Relaxed structures from a DFT study of atomic N adsorbed on fluorinated bixbyite In2O3(111), with 3.4 bridging F per nm²

They can include metastable forms and reference structures, such as a clean host or a free molecule. Learned potentials proposed many of the starting structures, and made any amorphous part.

A slab (F12In48NO66, net moment 1 μB), relaxed in r2SCAN+rVV10 with the first 43 atoms held:
127
Lattice="14.3236 0 0 -7.1618 12.4046 0 0 0 26" pbc="T T F"
F 4.151 0.143 5.001
F 12.12 3.526 5
F 5.206 8.733 5
F -0.077 6.39 5.285
F 1.662 9.144 5.285
F -1.592 9.274 5.285
O 3.451 6.006 5.653
O -3.689 6.41 5.653
O 0.231 12.391 5.653
O 8.844 3.03 5.839
O 5.36 3.228 5.839
O 7.274 6.145 5.839
O 10.521 0.148 5.889
O 2.026 3.216 5.889
O 8.93 9.039 5.889
In -1.907 5.341 6.19
In 3.485 8.084 6.189
In -1.586 11.382 6.19
In 3.672 1.929 6.34
In 7.034 1.99 6.258
In 10.812 2.217 6.339
In 9.079 5.097 6.258
In 5.365 5.315 6.258
In 6.994 8.256 6.339
In -0.003 8.269 6.433
In 1.715 5.209 6.535
In -3.512 8.311 6.535
In 1.789 11.287 6.535
In 0.351 2.24 6.654
In -5.401 10.977 6.654
In 5.042 11.591 6.654
O 1.878 0.639 6.799
O 12.827 1.309 6.797
O 6.772 10.455 6.797
O -0.246 4.362 7.107
O 3.502 10.012 7.106
O -3.265 10.432 7.107
O 5.278 0.785 7.202
O 11.001 4.179 7.202
O 5.2 7.438 7.201
O -1.668 7.31 7.318
O 1.661 7.307 7.317
O -0.001 10.191 7.318
O 7.321 2.261 8.346
O 5.463 4.952 8.341
O 8.737 5.221 8.367
O 3.487 2.337 8.545
O 10.534 1.873 8.559
O 7.456 8.2 8.581
O 1.942 4.869 8.706
O -3.917 8.275 8.739
O 1.968 11.634 8.702
O 0.285 2.019 8.838
O -5.563 11.137 8.831
O 5.253 11.652 8.84
In 2.055 0.865 9.145
In 12.531 1.355 9.148
In 6.879 10.186 9.143
In 5.41 1.285 9.212
In 10.496 4.073 9.223
In 5.556 7.072 9.202
In 0.001 4.133 9.298
In -3.579 10.335 9.293
In 3.572 10.329 9.299
In 8.748 1.179 9.432
In 7.162 4.142 9.384
In -2.02 7.405 9.443
In 3.825 4.214 9.467
In 1.795 6.921 9.454
In 8.908 6.981 9.548
In 0.269 10.476 9.459
O -0.277 6.238 9.796
O 1.891 9.024 9.796
O -1.606 9.532 9.794
O -1.937 3.405 9.938
O 5.178 9.044 9.938
O -3.266 12.371 9.945
O 6.868 0.033 10.121
O 3.766 6.412 10.133
O 10.866 5.974 10.182
O 5.607 3.043 10.397
O 6.974 6.046 10.419
O 8.89 3.425 10.487
O 1.651 0.959 11.294
O 12.635 0.958 11.305
O 7.172 10.47 11.295
O 9.117 0.795 11.43
O 0.25 3.899 11.504
O 3.32 4.059 11.475
O -3.914 10.171 11.47
O 3.61 10.665 11.516
O 8.991 7.284 11.676
O 1.519 6.975 11.823
O -1.72 7.652 11.838
O 0.374 10.207 11.847
In -0.269 5.981 11.983
In 2.113 9.081 11.976
In -1.78 9.702 11.98
In -1.722 3.059 12.093
In 5.343 9.444 12.096
In -3.696 12.336 12.1
In 7.155 12.401 12.154
In 3.459 6.041 12.32
In -3.452 6.535 12.328
In 0.133 12.35 12.312
In 10.854 0.164 12.442
In 8.905 2.713 12.444
In 1.877 2.9 12.448
In 8.746 9.291 12.439
In 5.194 3.13 12.462
In 7.052 6.389 12.473
O 3.811 8.125 12.744
O -1.984 5.069 12.758
O -1.823 11.612 12.763
O 6.986 2.023 12.886
O 5.389 5.215 12.925
O 3.633 1.823 13.034
O 10.868 2.248 13.015
O 6.905 8.381 13.056
F 0.029 1.872 13.331
F -5.543 11.4 13.317
F 5.498 11.497 13.33
N 8.557 4.845 13.417
F 2.077 4.765 13.613
F -3.922 8.341 13.578
F 1.951 11.981 13.65
O 9.569 5.369 13.901

A slab (F12In48NO66, net moment 1 μB), relaxed in r2SCAN+rVV10 with the first 43 atoms held:
127
Lattice="14.3236 0 0 -7.1618 12.4046 0 0 0 26" pbc="T T F"
F 4.151 0.143 5.001
F 12.12 3.526 5
F 5.206 8.733 5
F -0.077 6.39 5.285
F 1.662 9.144 5.285
F -1.592 9.274 5.285
O 3.451 6.006 5.653
O -3.689 6.41 5.653
O 0.231 12.391 5.653
O 8.844 3.03 5.839
O 5.36 3.228 5.839
O 7.274 6.145 5.839
O 10.521 0.148 5.889
O 2.026 3.216 5.889
O 8.93 9.039 5.889
In -1.907 5.341 6.19
In 3.485 8.084 6.189
In -1.586 11.382 6.19
In 3.672 1.929 6.34
In 7.034 1.99 6.258
In 10.812 2.217 6.339
In 9.079 5.097 6.258
In 5.365 5.315 6.258
In 6.994 8.256 6.339
In -0.003 8.269 6.433
In 1.715 5.209 6.535
In -3.512 8.311 6.535
In 1.789 11.287 6.535
In 0.351 2.24 6.654
In -5.401 10.977 6.654
In 5.042 11.591 6.654
O 1.878 0.639 6.799
O 12.827 1.309 6.797
O 6.772 10.455 6.797
O -0.246 4.362 7.107
O 3.502 10.012 7.106
O -3.265 10.432 7.107
O 5.278 0.785 7.202
O 11.001 4.179 7.202
O 5.2 7.438 7.201
O -1.668 7.31 7.318
O 1.661 7.307 7.317
O -0.001 10.191 7.318
O 7.322 2.261 8.346
O 5.462 4.952 8.341
O 8.729 5.219 8.367
O 3.49 2.336 8.545
O 10.539 1.871 8.557
O 7.451 8.198 8.577
O 1.939 4.869 8.706
O -3.919 8.277 8.74
O 1.97 11.636 8.702
O 0.29 2.019 8.838
O -5.557 11.137 8.832
O 5.253 11.65 8.836
In 2.061 0.865 9.145
In 12.536 1.353 9.145
In 6.882 10.187 9.139
In 5.415 1.284 9.212
In 10.497 4.069 9.22
In 5.548 7.072 9.201
In 0.002 4.132 9.301
In -3.577 10.333 9.299
In 3.572 10.326 9.295
In 8.752 1.183 9.434
In 7.161 4.14 9.389
In -2.031 7.404 9.448
In 3.823 4.214 9.465
In 1.787 6.921 9.452
In 8.899 6.981 9.541
In 0.272 10.48 9.46
O -0.284 6.24 9.797
O 1.892 9.023 9.795
O -1.601 9.531 9.795
O -1.934 3.402 9.944
O 5.181 9.046 9.939
O -3.257 12.365 9.945
O 6.879 0.041 10.129
O 3.756 6.415 10.13
O 10.851 5.968 10.174
O 5.609 3.041 10.397
O 6.955 6.041 10.43
O 8.895 3.417 10.483
O 12.662 0.946 11.291
O 1.674 0.965 11.296
O 7.188 10.476 11.281
O 9.146 0.8 11.429
O 0.259 3.907 11.51
O 3.323 4.061 11.47
O -3.894 10.169 11.495
O 3.609 10.665 11.511
O 8.952 7.301 11.656
O 1.503 6.976 11.833
O -1.774 7.64 11.839
O 0.384 10.211 11.845
In -0.296 5.992 11.981
In 2.116 9.076 11.974
In -1.759 9.698 11.978
In -1.691 3.044 12.097
In 5.341 9.472 12.092
In -3.671 12.342 12.102
In -7.145 12.4 12.146
In 3.443 6.038 12.319
In -3.509 6.47 12.321
In 0.155 12.372 12.317
In 10.877 0.15 12.441
In 8.987 2.72 12.445
In 1.894 2.902 12.449
In 8.757 9.295 12.449
In 5.219 3.148 12.463
In 6.976 6.484 12.467
O 3.82 8.123 12.729
O -1.993 5.054 12.761
O -1.796 11.618 12.761
O 7.045 2.075 12.887
O 5.377 5.234 12.923
O 3.663 1.832 13.03
O 10.931 2.201 13.034
O 6.893 8.45 13.089
F 0.048 1.869 13.329
F -5.532 11.406 13.32
F 5.513 11.491 13.325
N 9.3 4.862 13.37
F 2.095 4.755 13.624
F -3.995 8.229 13.615
F 1.955 11.98 13.647
O 8.309 5.375 13.918
